Relaxed structures: R-3m PdCoO2(0001) on Pm-3m ZrRh3(111)

4 cells of PdCoO2(0001) on 1 of ZrRh3(111), with [11-20] along [10-1]; the film is strained by −1.6% and −1.6% in the plane and +0.8% along its normal. The learned potential PET-MAD placed the film on the substrate, for up to three pairs of terminations. DFT then relaxed up to 6 Å on each side of the interface, with the rest of the substrate held and the rest of the film rigid, and the same atoms of each slab alone.

The interface (8 Co, 16 O, 8 Pd, 18 Rh and 6 Zr atoms), relaxed in r2SCAN+rVV10:
56
Lattice="5.5464 0 0 -2.7732 4.8034 0 0 0 38.4" pbc="T T F"
Rh 0.003 1.613 7.557
Zr 2.776 1.602 7.579
Rh -1.376 3.999 7.554
Rh 1.379 4.001 7.554
Rh 1.391 0.806 9.755
Rh 4.155 0.804 9.757
Zr -0.004 3.205 9.759
Rh 2.773 3.197 9.756
Zr 0 0 12.017
Rh 2.773 0 12.017
Rh -1.387 2.402 12.017
Rh 1.387 2.402 12.017
Rh 0.002 1.598 14.275
Zr 2.776 1.599 14.261
Rh -1.382 4 14.274
Rh 1.389 4.002 14.275
Rh 1.388 0.795 16.529
Rh 4.169 0.794 16.526
Zr 0.005 3.198 16.512
Rh 2.778 3.201 16.529
Zr -2.77 4.799 18.742
Rh 1.4 2.392 18.774
Rh 4.161 2.397 18.775
Rh 0.002 4.801 18.775
Pd 1.404 0.811 20.989
Pd 4.138 0.809 20.995
Pd -0.009 3.204 20.975
Pd 2.769 3.176 20.989
O 1.377 0.792 23.099
O 4.165 0.791 23.1
O -0.002 3.197 23.079
O 2.77 3.205 23.099
Co 1.384 2.397 24.068
Co 4.158 2.397 24.067
Co -0.003 4.797 24.067
Co 2.771 4.798 24.076
O 2.771 1.595 25.049
O -0.003 1.598 25.05
O -1.387 3.996 25.05
O 1.382 3.997 25.05
Pd -0.003 1.598 27.048
Pd 2.77 1.598 27.048
Pd -1.39 4 27.048
Pd 1.383 4 27.048
O -0.004 1.603 29.01
O 2.77 1.603 29.01
O -1.39 4.004 29.01
O 1.383 4.004 29.01
Co 1.382 0.803 30.015
Co 4.155 0.803 30.015
Co -0.004 3.205 30.015
Co 2.769 3.205 30.015
O 2.769 0.003 30.9
O 5.543 0.003 30.9
O 1.383 2.405 30.9
O 4.156 2.405 30.9

The strained slab of R-3m PdCoO2(0001) alone (8 Co, 16 O and 8 Pd atoms), relaxed in r2SCAN+rVV10:
32
Lattice="5.5464 0 0 -2.7732 4.8034 0 0 0 23.04" pbc="T T F"
Pd 1.388 0.793 6.571
Pd 4.161 0.793 6.571
Pd 0.001 3.195 6.571
Pd 2.774 3.195 6.571
O 1.382 0.789 8.635
O 4.155 0.789 8.635
O -0.005 3.19 8.635
O 2.768 3.19 8.635
Co 1.382 2.39 9.61
Co 4.155 2.39 9.61
Co -0.005 4.791 9.61
Co 2.768 4.791 9.61
O -0.005 1.589 10.593
O 2.768 1.589 10.593
O -1.391 3.991 10.593
O 1.382 3.991 10.593
Pd -0.005 1.592 12.596
Pd 2.768 1.592 12.596
Pd -1.392 3.993 12.596
Pd 1.381 3.993 12.596
O -0.006 1.596 14.558
O 2.768 1.596 14.558
O -1.392 3.998 14.558
O 1.381 3.998 14.558
Co 1.38 0.796 15.563
Co 4.153 0.796 15.563
Co -0.006 3.198 15.563
Co 2.767 3.198 15.563
O 1.381 2.398 16.448
O 4.154 2.398 16.448
O -0.006 4.8 16.448
O 2.767 4.8 16.448

The interface (8 Co, 16 O, 8 Pd, 18 Rh and 6 Zr atoms), relaxed in r2SCAN+rVV10:
56
Lattice="5.5464 0 0 -2.7732 4.8034 0 0 0 38.4" pbc="T T F"
Rh 0.003 1.613 7.602
Zr 2.776 1.602 7.624
Rh -1.376 3.999 7.599
Rh 1.379 4.001 7.599
Rh 1.391 0.806 9.801
Rh 4.155 0.804 9.802
Zr -0.004 3.205 9.804
Rh 2.773 3.197 9.802
Zr 0 0 12.062
Rh 2.773 0 12.062
Rh -1.387 2.402 12.062
Rh 1.387 2.402 12.062
Rh 0.003 1.604 14.324
Zr 2.78 1.596 14.293
Rh -1.379 3.998 14.323
Rh 1.385 3.998 14.325
Rh 1.394 0.799 16.565
Rh 4.168 0.794 16.568
Zr 0.003 3.198 16.614
Rh 2.777 3.194 16.566
Rh 2.78 0.036 18.814
Rh 1.433 2.372 18.817
Rh 4.129 2.373 18.814
Zr -2.766 4.797 18.755
O -1.373 2.397 20.88
O 1.386 2.396 20.88
O -2.767 4.794 20.86
O 0.006 4.786 20.88
Co 0.006 1.599 21.877
Co 2.78 1.592 21.86
Co -1.374 3.99 21.878
Co 1.387 3.99 21.877
O 1.394 0.792 22.846
O 4.165 0.792 22.846
O 0.006 3.193 22.847
O 2.779 3.191 22.846
Pd 1.391 0.792 24.842
Pd 4.162 0.792 24.842
Pd 0.004 3.194 24.845
Pd 2.777 3.193 24.842
O 1.387 0.793 26.836
O 4.16 0.793 26.836
O 0 3.195 26.836
O 2.773 3.195 26.836
Co 1.386 2.395 27.813
Co 4.159 2.395 27.813
Co -0.001 4.796 27.813
Co 2.772 4.796 27.813
O 0.001 1.596 28.768
O 2.774 1.596 28.768
O -1.386 3.997 28.768
O 1.387 3.997 28.768
Pd 0.013 1.607 30.847
Pd 2.787 1.607 30.847
Pd -1.373 4.008 30.847
Pd 1.4 4.008 30.847

The strained slab of R-3m PdCoO2(0001) alone (8 Co, 16 O and 8 Pd atoms), relaxed in r2SCAN+rVV10:
32
Lattice="5.5464 0 0 -2.7732 4.8034 0 0 0 23.04" pbc="T T F"
O 1.389 2.388 6.554
O 4.162 2.388 6.554
O 0.003 4.79 6.554
O 2.776 4.79 6.555
Co 0.002 1.588 7.45
Co 2.775 1.588 7.451
Co -1.384 3.99 7.45
Co 1.389 3.99 7.45
O 1.389 0.787 8.458
O 4.162 0.787 8.458
O 0.002 3.189 8.458
O 2.776 3.189 8.458
Pd 1.387 0.787 10.437
Pd 4.16 0.787 10.437
Pd 0 3.189 10.437
Pd 2.773 3.189 10.437
O 1.385 0.786 12.439
O 4.158 0.786 12.439
O -0.002 3.187 12.439
O 2.772 3.187 12.439
Co 1.384 2.387 13.416
Co 4.157 2.387 13.416
Co -0.003 4.788 13.416
Co 2.771 4.788 13.416
O -0.001 1.588 14.371
O 2.772 1.588 14.371
O -1.388 3.989 14.371
O 1.386 3.989 14.371
Pd 0.012 1.599 16.449
Pd 2.785 1.599 16.449
Pd -1.375 4.001 16.449
Pd 1.398 4.001 16.449
